Relaxed structures from a DFT study of an adlayer of atomic I on Mo/Si-terminated tetragonal MoSi2(110)

They can include metastable forms and reference structures, such as a clean host or a free molecule. Learned potentials proposed many of the starting structures, and made any amorphous part.

A slab (IMo28Si56), relaxed in rev-vdW-DF2 with the first 42 atoms held:
85
Lattice="12.0174 0 0 -6.0044 10.4182 0 0 0 22.5" pbc="T T F"
Si 10.746 0.245 6
Mo 8.155 0.744 6
Si 5.564 1.243 6
Si 3.021 1.733 6
Mo 0.43 2.232 6
Si 9.857 2.732 6
Si 7.314 3.222 6
Mo 4.723 3.721 6
Si 2.132 4.22 6
Si -0.411 4.71 6
Mo -3.002 5.209 6
Si 6.424 5.708 6
Si 3.881 6.198 6
Mo 1.29 6.697 6
Si -1.301 7.197 6
Si -3.844 7.686 6
Mo 5.583 8.186 6
Si 2.992 8.685 6
Si 0.449 9.175 6
Mo -2.142 9.674 6
Si -4.733 10.173 6
Mo 0 0 8.274
Si 9.426 0.499 8.274
Si 6.884 0.989 8.274
Mo 4.293 1.488 8.274
Si 1.702 1.988 8.274
Si -0.841 2.477 8.274
Mo 8.585 2.977 8.274
Si 5.994 3.476 8.274
Si 3.451 3.966 8.274
Mo 0.86 4.465 8.274
Si -1.731 4.964 8.274
Si 7.744 5.454 8.274
Mo 5.153 5.953 8.274
Si 2.562 6.452 8.274
Si 0.019 6.942 8.274
Mo -2.572 7.441 8.274
Si 6.854 7.941 8.274
Si 4.312 8.431 8.274
Mo 1.721 8.93 8.274
Si -0.871 9.429 8.274
Si -3.413 9.919 8.274
Mo 8.155 0.744 10.516
Mo 0.432 2.245 10.528
Mo 4.724 3.72 10.52
Mo 9.013 5.208 10.52
Mo 1.287 6.683 10.528
Mo 5.582 8.184 10.516
Mo -2.143 9.673 10.515
Si 10.745 0.243 10.565
Si 5.564 1.242 10.569
Si 3.022 1.732 10.564
Si 9.853 2.73 10.565
Si 7.312 3.22 10.572
Si 2.133 4.219 10.584
Si -0.414 4.709 10.584
Si 6.425 5.708 10.572
Si 3.883 6.198 10.564
Si -1.303 7.196 10.564
Si -3.845 7.686 10.569
Si 2.992 8.685 10.565
Si 0.448 9.175 10.564
Si -4.734 10.171 10.565
Mo 0.001 0.004 12.713
Mo 4.287 1.487 12.718
Mo 8.586 2.969 12.72
Mo 5.149 5.958 12.72
Mo -2.569 7.44 12.717
Mo 1.717 8.922 12.713
Si 9.402 0.497 12.828
Si 6.904 0.989 12.824
Si 1.683 1.952 12.816
Si -0.835 2.443 12.814
Si 5.965 3.479 12.842
Si 3.491 3.963 12.822
Mo 0.859 4.463 12.815
Si -1.772 4.964 12.822
Si 7.771 5.447 12.842
Si 2.554 6.484 12.812
Si 0.036 6.975 12.815
Si 6.832 7.938 12.823
Si 4.334 8.43 12.829
Si -0.892 9.432 12.825
Si -3.394 9.913 12.825
I 0.862 4.473 15.581

A slab (IMo28Si56), relaxed in rev-vdW-DF2 with the first 42 atoms held:
85
Lattice="12.0174 0 0 -6.0044 10.4182 0 0 0 22.5" pbc="T T F"
Si 10.746 0.245 6
Mo 8.155 0.744 6
Si 5.564 1.243 6
Si 3.021 1.733 6
Mo 0.43 2.232 6
Si 9.857 2.732 6
Si 7.314 3.222 6
Mo 4.723 3.721 6
Si 2.132 4.22 6
Si -0.411 4.71 6
Mo -3.002 5.209 6
Si 6.424 5.708 6
Si 3.881 6.198 6
Mo 1.29 6.697 6
Si -1.301 7.197 6
Si -3.844 7.686 6
Mo 5.583 8.186 6
Si 2.992 8.685 6
Si 0.449 9.175 6
Mo -2.142 9.674 6
Si -4.733 10.173 6
Mo 0 0 8.274
Si 9.426 0.499 8.274
Si 6.884 0.989 8.274
Mo 4.293 1.488 8.274
Si 1.702 1.988 8.274
Si -0.841 2.477 8.274
Mo 8.585 2.977 8.274
Si 5.994 3.476 8.274
Si 3.451 3.966 8.274
Mo 0.86 4.465 8.274
Si -1.731 4.964 8.274
Si 7.744 5.454 8.274
Mo 5.153 5.953 8.274
Si 2.562 6.452 8.274
Si 0.019 6.942 8.274
Mo -2.572 7.441 8.274
Si 6.854 7.941 8.274
Si 4.312 8.431 8.274
Mo 1.721 8.93 8.274
Si -0.871 9.429 8.274
Si -3.413 9.919 8.274
Mo 8.158 0.758 10.528
Mo 0.431 2.233 10.52
Mo 4.721 3.72 10.52
Mo 9.012 5.195 10.528
Mo 1.29 6.696 10.516
Mo 5.582 8.186 10.515
Mo -2.142 9.675 10.516
Si 10.747 0.244 10.563
Si 5.561 1.243 10.564
Si 3.019 1.732 10.572
Si 9.858 2.732 10.584
Si 7.312 3.222 10.584
Si 2.133 4.221 10.572
Si -0.409 4.71 10.565
Si 6.423 5.708 10.564
Si 3.88 6.198 10.569
Si -1.3 7.197 10.565
Si -3.844 7.688 10.564
Si 2.992 8.684 10.564
Si 0.448 9.174 10.565
Si -4.733 10.173 10.569
Mo 12.011 0 12.717
Mo 4.295 1.482 12.719
Mo 0.857 4.471 12.72
Mo 5.157 5.952 12.717
Mo -2.575 7.437 12.711
Mo 1.723 8.937 12.712
Si 9.409 0.465 12.814
Si 6.889 0.956 12.811
Si 1.672 1.992 12.842
Si -0.801 2.476 12.821
Mo 8.584 2.976 12.816
Si 5.953 3.477 12.821
Si 3.479 3.961 12.842
Si -1.738 4.998 12.814
Si 7.761 5.489 12.816
Si 2.541 6.452 12.823
Si 0.042 6.944 12.829
Si 6.833 7.945 12.825
Si 4.331 8.426 12.826
Si -0.894 9.428 12.829
Si -3.393 9.92 12.824
I 8.575 2.957 15.581

A slab (I2Mo28Si56), relaxed in rev-vdW-DF2 with the first 42 atoms held:
86
Lattice="12.0174 0 0 -6.0044 10.4182 0 0 0 22.5" pbc="T T F"
Si 10.746 0.245 6
Mo 8.155 0.744 6
Si 5.564 1.243 6
Si 3.021 1.733 6
Mo 0.43 2.232 6
Si 9.857 2.732 6
Si 7.314 3.222 6
Mo 4.723 3.721 6
Si 2.132 4.22 6
Si -0.411 4.71 6
Mo -3.002 5.209 6
Si 6.424 5.708 6
Si 3.881 6.198 6
Mo 1.29 6.697 6
Si -1.301 7.197 6
Si -3.844 7.686 6
Mo 5.583 8.186 6
Si 2.992 8.685 6
Si 0.449 9.175 6
Mo -2.142 9.674 6
Si -4.733 10.173 6
Mo 0 0 8.274
Si 9.426 0.499 8.274
Si 6.884 0.989 8.274
Mo 4.293 1.488 8.274
Si 1.702 1.988 8.274
Si -0.841 2.477 8.274
Mo 8.585 2.977 8.274
Si 5.994 3.476 8.274
Si 3.451 3.966 8.274
Mo 0.86 4.465 8.274
Si -1.731 4.964 8.274
Si 7.744 5.454 8.274
Mo 5.153 5.953 8.274
Si 2.562 6.452 8.274
Si 0.019 6.942 8.274
Mo -2.572 7.441 8.274
Si 6.854 7.941 8.274
Si 4.312 8.431 8.274
Mo 1.721 8.93 8.274
Si -0.871 9.429 8.274
Si -3.413 9.919 8.274
Mo 8.154 0.743 10.513
Mo 0.433 2.246 10.526
Mo 4.722 3.721 10.52
Mo -3.003 5.221 10.528
Mo 1.29 6.684 10.527
Mo 5.582 8.184 10.52
Mo -2.146 9.659 10.526
Si 10.745 0.243 10.565
Si 5.564 1.243 10.565
Si 3.021 1.732 10.561
Si 9.853 2.729 10.56
Si 7.31 3.218 10.566
Si 2.134 4.22 10.583
Si -0.412 4.711 10.578
Si 6.422 5.708 10.568
Si 3.882 6.197 10.568
Si -1.301 7.194 10.578
Si -3.847 7.685 10.583
Si 2.994 8.687 10.566
Si 0.451 9.175 10.559
Si -4.734 10.173 10.561
Mo 0.008 0.006 12.709
Mo 4.282 1.48 12.709
Mo 8.586 2.974 12.71
Mo 5.152 5.952 12.719
Mo 1.717 8.929 12.71
Si 9.405 0.498 12.826
Si 6.903 0.988 12.826
Si 1.687 1.968 12.822
Si -0.84 2.436 12.812
Si 5.965 3.475 12.843
Si 3.482 3.959 12.823
Mo 0.845 4.468 12.811
Si -1.769 4.925 12.804
Si 7.75 5.415 12.828
Si 2.553 6.488 12.828
Si 0.055 6.979 12.804
Mo -2.559 7.436 12.811
Si 6.822 7.944 12.823
Si 4.339 8.429 12.843
Si -0.874 9.468 12.812
Si -3.401 9.936 12.822
I 0.719 4.508 15.562
I -2.434 7.405 15.562

A slab (I2Mo28Si56), relaxed in rev-vdW-DF2 with the first 42 atoms held:
86
Lattice="12.0174 0 0 -6.0044 10.4182 0 0 0 22.5" pbc="T T F"
Si 10.746 0.245 6
Mo 8.155 0.744 6
Si 5.564 1.243 6
Si 3.021 1.733 6
Mo 0.43 2.232 6
Si 9.857 2.732 6
Si 7.314 3.222 6
Mo 4.723 3.721 6
Si 2.132 4.22 6
Si -0.411 4.71 6
Mo -3.002 5.209 6
Si 6.424 5.708 6
Si 3.881 6.198 6
Mo 1.29 6.697 6
Si -1.301 7.197 6
Si -3.844 7.686 6
Mo 5.583 8.186 6
Si 2.992 8.685 6
Si 0.449 9.175 6
Mo -2.142 9.674 6
Si -4.733 10.173 6
Mo 0 0 8.274
Si 9.426 0.499 8.274
Si 6.884 0.989 8.274
Mo 4.293 1.488 8.274
Si 1.702 1.988 8.274
Si -0.841 2.477 8.274
Mo 8.585 2.977 8.274
Si 5.994 3.476 8.274
Si 3.451 3.966 8.274
Mo 0.86 4.465 8.274
Si -1.731 4.964 8.274
Si 7.744 5.454 8.274
Mo 5.153 5.953 8.274
Si 2.562 6.452 8.274
Si 0.019 6.942 8.274
Mo -2.572 7.441 8.274
Si 6.854 7.941 8.274
Si 4.312 8.431 8.274
Mo 1.721 8.93 8.274
Si -0.871 9.429 8.274
Si -3.413 9.919 8.274
Mo 8.158 0.76 10.528
Mo 0.435 2.245 10.528
Mo 4.722 3.721 10.523
Mo 9.01 5.197 10.528
Mo 1.287 6.681 10.528
Mo 5.583 8.183 10.512
Mo -2.142 9.677 10.512
Si 10.747 0.242 10.56
Si 5.564 1.243 10.566
Si 3.022 1.732 10.567
Si 9.855 2.733 10.578
Si 7.311 3.222 10.587
Si 2.134 4.219 10.585
Si -0.41 4.709 10.578
Si 6.423 5.709 10.567
Si 3.882 6.198 10.566
Si -1.301 7.199 10.561
Si -3.845 7.688 10.562
Si 2.992 8.684 10.559
Si 0.449 9.176 10.559
Si -4.732 10.171 10.562
Mo 0 0.001 12.708
Mo 4.293 1.485 12.717
Mo 5.152 5.955 12.718
Mo -2.572 7.44 12.708
Mo 1.721 8.93 12.702
Si 9.409 0.461 12.82
Si 6.894 0.964 12.819
Si 1.684 1.953 12.826
Si -0.821 2.432 12.802
Mo 8.6 2.973 12.816
Si 5.959 3.473 12.836
Si 3.486 3.967 12.836
Mo 0.845 4.468 12.814
Si -1.751 5.008 12.801
Si 7.762 5.489 12.828
Si 2.55 6.476 12.819
Si 0.037 6.983 12.821
Si 6.835 7.936 12.822
Si 4.332 8.428 12.827
Si -0.891 9.431 12.827
Si -3.395 9.923 12.821
I 8.721 2.989 15.566
I 0.709 4.443 15.564

A slab (I2Mo28Si56), relaxed in rev-vdW-DF2 with the first 42 atoms held:
86
Lattice="12.0174 0 0 -6.0044 10.4182 0 0 0 22.5" pbc="T T F"
Si 10.746 0.245 6
Mo 8.155 0.744 6
Si 5.564 1.243 6
Si 3.021 1.733 6
Mo 0.43 2.232 6
Si 9.857 2.732 6
Si 7.314 3.222 6
Mo 4.723 3.721 6
Si 2.132 4.22 6
Si -0.411 4.71 6
Mo -3.002 5.209 6
Si 6.424 5.708 6
Si 3.881 6.198 6
Mo 1.29 6.697 6
Si -1.301 7.197 6
Si -3.844 7.686 6
Mo 5.583 8.186 6
Si 2.992 8.685 6
Si 0.449 9.175 6
Mo -2.142 9.674 6
Si -4.733 10.173 6
Mo 0 0 8.274
Si 9.426 0.499 8.274
Si 6.884 0.989 8.274
Mo 4.293 1.488 8.274
Si 1.702 1.988 8.274
Si -0.841 2.477 8.274
Mo 8.585 2.977 8.274
Si 5.994 3.476 8.274
Si 3.451 3.966 8.274
Mo 0.86 4.465 8.274
Si -1.731 4.964 8.274
Si 7.744 5.454 8.274
Mo 5.153 5.953 8.274
Si 2.562 6.452 8.274
Si 0.019 6.942 8.274
Mo -2.572 7.441 8.274
Si 6.854 7.941 8.274
Si 4.312 8.431 8.274
Mo 1.721 8.93 8.274
Si -0.871 9.429 8.274
Si -3.413 9.919 8.274
Mo 8.156 0.744 10.516
Mo 0.43 2.234 10.518
Si 7.324 3.22 10.55
Mo 4.723 3.721 10.524
Si 2.122 4.222 10.549
Mo -3.002 5.207 10.518
Mo 1.289 6.698 10.516
Mo 5.58 8.168 10.532
Mo -2.138 9.692 10.532
Si 10.747 0.242 10.568
Si 5.567 1.245 10.579
Si 3.017 1.736 10.58
Si 9.862 2.73 10.571
Si -0.417 4.711 10.571
Si 6.428 5.706 10.58
Si 3.878 6.197 10.579
Si -1.301 7.199 10.568
Si -3.842 7.687 10.563
Si 2.992 8.684 10.566
Si 0.449 9.176 10.566
Si -4.734 10.172 10.564
Mo 8.583 2.977 12.711
Mo 0.863 4.464 12.711
Mo -2.572 7.455 12.714
Mo 1.72 8.93 12.716
Mo 6.013 10.404 12.714
Si 9.401 0.504 12.84
Si 6.925 0.983 12.821
Mo 4.304 1.527 12.809
Si 1.654 1.988 12.83
Si -0.806 2.475 12.846
Si 6.02 3.473 12.77
Si 3.425 3.968 12.769
Si -1.765 4.967 12.846
Si 7.792 5.453 12.83
Mo 5.142 5.914 12.809
Si 2.52 6.458 12.822
Si 0.044 6.937 12.84
Si 6.835 7.965 12.827
Si 4.33 8.46 12.824
Si -0.889 9.399 12.824
Si -3.394 9.895 12.828
I 4.359 1.627 15.557
I 5.086 5.817 15.557

A slab (I3Mo28Si56), relaxed in rev-vdW-DF2 with the first 42 atoms held:
87
Lattice="12.0174 0 0 -6.0044 10.4182 0 0 0 22.5" pbc="T T F"
Si 10.746 0.245 6
Mo 8.155 0.744 6
Si 5.564 1.243 6
Si 3.021 1.733 6
Mo 0.43 2.232 6
Si 9.857 2.732 6
Si 7.314 3.222 6
Mo 4.723 3.721 6
Si 2.132 4.22 6
Si -0.411 4.71 6
Mo -3.002 5.209 6
Si 6.424 5.708 6
Si 3.881 6.198 6
Mo 1.29 6.697 6
Si -1.301 7.197 6
Si -3.844 7.686 6
Mo 5.583 8.186 6
Si 2.992 8.685 6
Si 0.449 9.175 6
Mo -2.142 9.674 6
Si -4.733 10.173 6
Mo 0 0 8.274
Si 9.426 0.499 8.274
Si 6.884 0.989 8.274
Mo 4.293 1.488 8.274
Si 1.702 1.988 8.274
Si -0.841 2.477 8.274
Mo 8.585 2.977 8.274
Si 5.994 3.476 8.274
Si 3.451 3.966 8.274
Mo 0.86 4.465 8.274
Si -1.731 4.964 8.274
Si 7.744 5.454 8.274
Mo 5.153 5.953 8.274
Si 2.562 6.452 8.274
Si 0.019 6.942 8.274
Mo -2.572 7.441 8.274
Si 6.854 7.941 8.274
Si 4.312 8.431 8.274
Mo 1.721 8.93 8.274
Si -0.871 9.429 8.274
Si -3.413 9.919 8.274
Mo 8.161 0.758 10.526
Mo 0.43 2.235 10.522
Mo 4.72 3.721 10.523
Mo 9.014 5.193 10.529
Mo 1.29 6.695 10.514
Mo 5.58 8.169 10.529
Mo -2.138 9.695 10.531
Si 10.747 0.243 10.564
Si 5.565 1.246 10.573
Si 3.017 1.736 10.579
Si 9.863 2.731 10.585
Si 7.323 3.22 10.562
Si 2.123 4.222 10.554
Si -0.414 4.712 10.568
Si 6.426 5.707 10.574
Si 3.878 6.197 10.576
Si -1.299 7.2 10.562
Si -3.841 7.69 10.557
Si 2.993 8.684 10.561
Si 0.45 9.173 10.563
Si -4.733 10.173 10.564
Mo 0.859 4.467 12.713
Mo -2.571 7.451 12.702
Mo 1.728 8.932 12.708
Mo 6.01 10.409 12.711
Si 9.412 0.483 12.833
Si 6.906 0.933 12.803
Mo 4.314 1.521 12.811
Si 1.664 1.982 12.837
Si -0.806 2.476 12.841
Mo 8.561 2.981 12.81
Si 6.001 3.48 12.752
Si 3.425 3.972 12.784
Si -1.75 4.992 12.837
Si 7.791 5.502 12.814
Mo 5.155 5.92 12.807
Si 2.529 6.457 12.82
Si 0.044 6.942 12.842
Si 6.838 7.974 12.828
Si 4.328 8.455 12.826
Si -0.892 9.4 12.83
Si -3.395 9.896 12.833
I 4.466 1.626 15.543
I 8.374 2.992 15.546
I 5.206 5.784 15.543

A slab (I3Mo28Si56), relaxed in rev-vdW-DF2 with the first 42 atoms held:
87
Lattice="12.0174 0 0 -6.0044 10.4182 0 0 0 22.5" pbc="T T F"
Si 10.746 0.245 6
Mo 8.155 0.744 6
Si 5.564 1.243 6
Si 3.021 1.733 6
Mo 0.43 2.232 6
Si 9.857 2.732 6
Si 7.314 3.222 6
Mo 4.723 3.721 6
Si 2.132 4.22 6
Si -0.411 4.71 6
Mo -3.002 5.209 6
Si 6.424 5.708 6
Si 3.881 6.198 6
Mo 1.29 6.697 6
Si -1.301 7.197 6
Si -3.844 7.686 6
Mo 5.583 8.186 6
Si 2.992 8.685 6
Si 0.449 9.175 6
Mo -2.142 9.674 6
Si -4.733 10.173 6
Mo 0 0 8.274
Si 9.426 0.499 8.274
Si 6.884 0.989 8.274
Mo 4.293 1.488 8.274
Si 1.702 1.988 8.274
Si -0.841 2.477 8.274
Mo 8.585 2.977 8.274
Si 5.994 3.476 8.274
Si 3.451 3.966 8.274
Mo 0.86 4.465 8.274
Si -1.731 4.964 8.274
Si 7.744 5.454 8.274
Mo 5.153 5.953 8.274
Si 2.562 6.452 8.274
Si 0.019 6.942 8.274
Mo -2.572 7.441 8.274
Si 6.854 7.941 8.274
Si 4.312 8.431 8.274
Mo 1.721 8.93 8.274
Si -0.871 9.429 8.274
Si -3.413 9.919 8.274
Mo 8.155 0.744 10.516
Mo 0.43 2.245 10.524
Mo 4.721 3.705 10.533
Mo -3.001 5.225 10.532
Mo 1.29 6.685 10.524
Mo 5.583 8.186 10.516
Si 0.457 9.174 10.549
Mo -2.142 9.674 10.524
Si -4.741 10.175 10.549
Si 10.741 0.245 10.565
Si 5.569 1.242 10.579
Si 3.02 1.732 10.575
Si 9.854 2.734 10.563
Si 7.314 3.221 10.566
Si 2.134 4.218 10.579
Si -0.413 4.712 10.579
Si 6.424 5.709 10.566
Si 3.884 6.197 10.563
Si -1.299 7.198 10.575
Si -3.849 7.689 10.578
Si 2.997 8.686 10.565
Mo 0.004 0.005 12.704
Mo 8.585 2.984 12.712
Mo 5.153 5.947 12.713
Mo 1.716 8.926 12.704
Si 9.396 0.5 12.844
Si 6.923 0.988 12.826
Mo 4.27 1.457 12.803
Si 1.662 1.968 12.811
Si -0.838 2.438 12.824
Si 5.974 3.506 12.843
Si 3.484 3.99 12.816
Mo 0.86 4.465 12.806
Si -1.764 4.94 12.816
Si 7.764 5.425 12.842
Si 2.558 6.492 12.824
Si 0.059 6.963 12.812
Mo -2.55 7.473 12.803
Si 6.814 7.943 12.826
Si 4.342 8.43 12.844
Si -0.847 9.443 12.782
Si -3.437 9.906 12.782
I 4.086 1.388 15.545
I -2.368 7.531 15.545
I 0.861 4.463 15.556

A slab (I4Mo28Si56), relaxed in rev-vdW-DF2 with the first 42 atoms held:
88
Lattice="12.0174 0 0 -6.0044 10.4182 0 0 0 22.5" pbc="T T F"
Si 10.746 0.245 6
Mo 8.155 0.744 6
Si 5.564 1.243 6
Si 3.021 1.733 6
Mo 0.43 2.232 6
Si 9.857 2.732 6
Si 7.314 3.222 6
Mo 4.723 3.721 6
Si 2.132 4.22 6
Si -0.411 4.71 6
Mo -3.002 5.209 6
Si 6.424 5.708 6
Si 3.881 6.198 6
Mo 1.29 6.697 6
Si -1.301 7.197 6
Si -3.844 7.686 6
Mo 5.583 8.186 6
Si 2.992 8.685 6
Si 0.449 9.175 6
Mo -2.142 9.674 6
Si -4.733 10.173 6
Mo 0 0 8.274
Si 9.426 0.499 8.274
Si 6.884 0.989 8.274
Mo 4.293 1.488 8.274
Si 1.702 1.988 8.274
Si -0.841 2.477 8.274
Mo 8.585 2.977 8.274
Si 5.994 3.476 8.274
Si 3.451 3.966 8.274
Mo 0.86 4.465 8.274
Si -1.731 4.964 8.274
Si 7.744 5.454 8.274
Mo 5.153 5.953 8.274
Si 2.562 6.452 8.274
Si 0.019 6.942 8.274
Mo -2.572 7.441 8.274
Si 6.854 7.941 8.274
Si 4.312 8.431 8.274
Mo 1.721 8.93 8.274
Si -0.871 9.429 8.274
Si -3.413 9.919 8.274
Mo 8.159 0.764 10.528
Mo 0.435 2.249 10.525
Mo 4.725 3.737 10.531
Mo -3.002 5.209 10.524
Mo 1.288 6.681 10.531
Mo 5.579 8.169 10.525
Mo -2.145 9.654 10.528
Si 10.746 0.244 10.557
Si 5.563 1.241 10.558
Si 3.022 1.73 10.559
Si 9.858 2.733 10.573
Si 7.313 3.224 10.574
Si 2.137 4.219 10.581
Si -0.402 4.709 10.563
Si 6.416 5.709 10.563
Si 3.877 6.199 10.581
Si -1.299 7.194 10.574
Si -3.844 7.685 10.573
Si 2.992 8.688 10.559
Si 0.451 9.177 10.559
Si -4.732 10.174 10.557
Mo 0.001 0 12.699
Mo 4.291 1.484 12.702
Mo 1.724 8.934 12.702
Si 9.406 0.475 12.833
Si 6.902 0.959 12.831
Si 1.685 1.964 12.837
Si -0.822 2.43 12.806
Mo 8.595 3.009 12.814
Si 5.96 3.426 12.82
Si 3.472 3.937 12.83
Mo 0.846 4.466 12.807
Si -1.713 4.961 12.765
Si 7.728 5.458 12.766
Mo 5.168 5.952 12.807
Si 2.542 6.481 12.829
Si 0.055 6.993 12.821
Mo -2.581 7.41 12.813
Si 6.837 7.988 12.806
Si 4.33 8.455 12.837
Si -0.888 9.459 12.831
Si -3.392 9.944 12.833
I 8.666 3.179 15.535
I 0.731 4.51 15.549
I 5.28 5.907 15.55
I -2.652 7.234 15.535

A slab (I4Mo28Si56), relaxed in rev-vdW-DF2 with the first 42 atoms held:
88
Lattice="12.0174 0 0 -6.0044 10.4182 0 0 0 22.5" pbc="T T F"
Si 10.746 0.245 6
Mo 8.155 0.744 6
Si 5.564 1.243 6
Si 3.021 1.733 6
Mo 0.43 2.232 6
Si 9.857 2.732 6
Si 7.314 3.222 6
Mo 4.723 3.721 6
Si 2.132 4.22 6
Si -0.411 4.71 6
Mo -3.002 5.209 6
Si 6.424 5.708 6
Si 3.881 6.198 6
Mo 1.29 6.697 6
Si -1.301 7.197 6
Si -3.844 7.686 6
Mo 5.583 8.186 6
Si 2.992 8.685 6
Si 0.449 9.175 6
Mo -2.142 9.674 6
Si -4.733 10.173 6
Mo 0 0 8.274
Si 9.426 0.499 8.274
Si 6.884 0.989 8.274
Mo 4.293 1.488 8.274
Si 1.702 1.988 8.274
Si -0.841 2.477 8.274
Mo 8.585 2.977 8.274
Si 5.994 3.476 8.274
Si 3.451 3.966 8.274
Mo 0.86 4.465 8.274
Si -1.731 4.964 8.274
Si 7.744 5.454 8.274
Mo 5.153 5.953 8.274
Si 2.562 6.452 8.274
Si 0.019 6.942 8.274
Mo -2.572 7.441 8.274
Si 6.854 7.941 8.274
Si 4.312 8.431 8.274
Mo 1.721 8.93 8.274
Si -0.871 9.429 8.274
Si -3.413 9.919 8.274
Mo 8.155 0.749 10.518
Mo 0.426 2.231 10.53
Mo 4.726 3.722 10.53
Mo 9.015 5.204 10.518
Mo 1.285 6.682 10.529
Mo 5.583 8.186 10.537
Mo -2.138 9.69 10.529
Si 10.74 0.244 10.574
Si 5.569 1.245 10.58
Si 3.026 1.735 10.561
Si 9.852 2.731 10.557
Si 7.317 3.222 10.557
Si 2.126 4.219 10.561
Si -0.417 4.708 10.58
Si 6.429 5.709 10.575
Si 3.879 6.201 10.573
Si -1.299 7.196 10.563
Si -3.837 7.684 10.554
Si 2.985 8.687 10.555
Si 0.446 9.176 10.562
Si -4.732 10.17 10.574
Mo 8.584 2.977 12.711
Mo -2.566 7.445 12.706
Mo 1.713 8.927 12.706
Si 9.386 0.497 12.84
Si 6.918 0.987 12.839
Mo 4.276 1.524 12.809
Si 1.688 1.974 12.769
Si -0.852 2.482 12.8
Si 6.003 3.47 12.8
Si 3.464 3.978 12.769
Mo 0.875 4.429 12.809
Si -1.766 4.965 12.84
Si 7.783 5.456 12.84
Mo 5.14 5.959 12.803
Si 2.52 6.501 12.819
Si 0.037 6.965 12.84
Si 6.859 7.928 12.801
Si 4.306 8.442 12.801
Si -0.89 9.407 12.841
Si -3.374 9.87 12.819
Mo -5.993 10.412 12.803
I 0.188 0.02 15.543
I 4.142 1.606 15.539
I 1.013 4.348 15.539
I 4.968 5.934 15.543

A slab (I4Mo28Si56), relaxed in rev-vdW-DF2 with the first 42 atoms held:
88
Lattice="12.0174 0 0 -6.0044 10.4182 0 0 0 22.5" pbc="T T F"
Si 10.746 0.245 6
Mo 8.155 0.744 6
Si 5.564 1.243 6
Si 3.021 1.733 6
Mo 0.43 2.232 6
Si 9.857 2.732 6
Si 7.314 3.222 6
Mo 4.723 3.721 6
Si 2.132 4.22 6
Si -0.411 4.71 6
Mo -3.002 5.209 6
Si 6.424 5.708 6
Si 3.881 6.198 6
Mo 1.29 6.697 6
Si -1.301 7.197 6
Si -3.844 7.686 6
Mo 5.583 8.186 6
Si 2.992 8.685 6
Si 0.449 9.175 6
Mo -2.142 9.674 6
Si -4.733 10.173 6
Mo 0 0 8.274
Si 9.426 0.499 8.274
Si 6.884 0.989 8.274
Mo 4.293 1.488 8.274
Si 1.702 1.988 8.274
Si -0.841 2.477 8.274
Mo 8.585 2.977 8.274
Si 5.994 3.476 8.274
Si 3.451 3.966 8.274
Mo 0.86 4.465 8.274
Si -1.731 4.964 8.274
Si 7.744 5.454 8.274
Mo 5.153 5.953 8.274
Si 2.562 6.452 8.274
Si 0.019 6.942 8.274
Mo -2.572 7.441 8.274
Si 6.854 7.941 8.274
Si 4.312 8.431 8.274
Mo 1.721 8.93 8.274
Si -0.871 9.429 8.274
Si -3.413 9.919 8.274
Mo 8.156 0.763 10.524
Mo 0.431 2.23 10.53
Mo 4.726 3.737 10.535
Mo 9.012 5.197 10.528
Mo 1.285 6.68 10.532
Mo 5.583 8.19 10.529
Si 2.983 8.687 10.548
Mo -2.143 9.675 10.511
Si 10.741 0.246 10.572
Si 5.565 1.245 10.563
Si 3.028 1.732 10.554
Si 9.85 2.733 10.566
Si 7.309 3.227 10.581
Si 2.134 4.217 10.577
Si -0.411 4.707 10.576
Si 6.425 5.713 10.577
Si 3.876 6.202 10.578
Si -1.298 7.199 10.565
Si -3.838 7.688 10.551
Si 0.445 9.175 10.559
Si -4.728 10.173 10.574
Mo 4.295 1.495 12.708
Mo -2.576 7.442 12.707
Mo 1.718 8.932 12.696
Mo 12.004 0 12.801
Si 9.379 0.47 12.816
Si 6.897 0.965 12.833
Si 1.711 1.972 12.8
Si -0.843 2.474 12.77
Mo 8.599 2.979 12.81
Si 5.965 3.449 12.834
Si 3.479 3.938 12.829
Mo 0.852 4.43 12.807
Si -1.746 5.016 12.817
Si 7.771 5.48 12.826
Mo 5.159 5.989 12.802
Si 2.523 6.485 12.827
Si 0.048 6.973 12.846
Si 6.869 7.951 12.789
Si 4.298 8.428 12.794
Si -0.898 9.43 12.838
Si -3.373 9.918 12.827
I 11.895 0.038 15.538
I 8.722 2.999 15.548
I 0.792 4.322 15.548
I 5.186 6.021 15.551
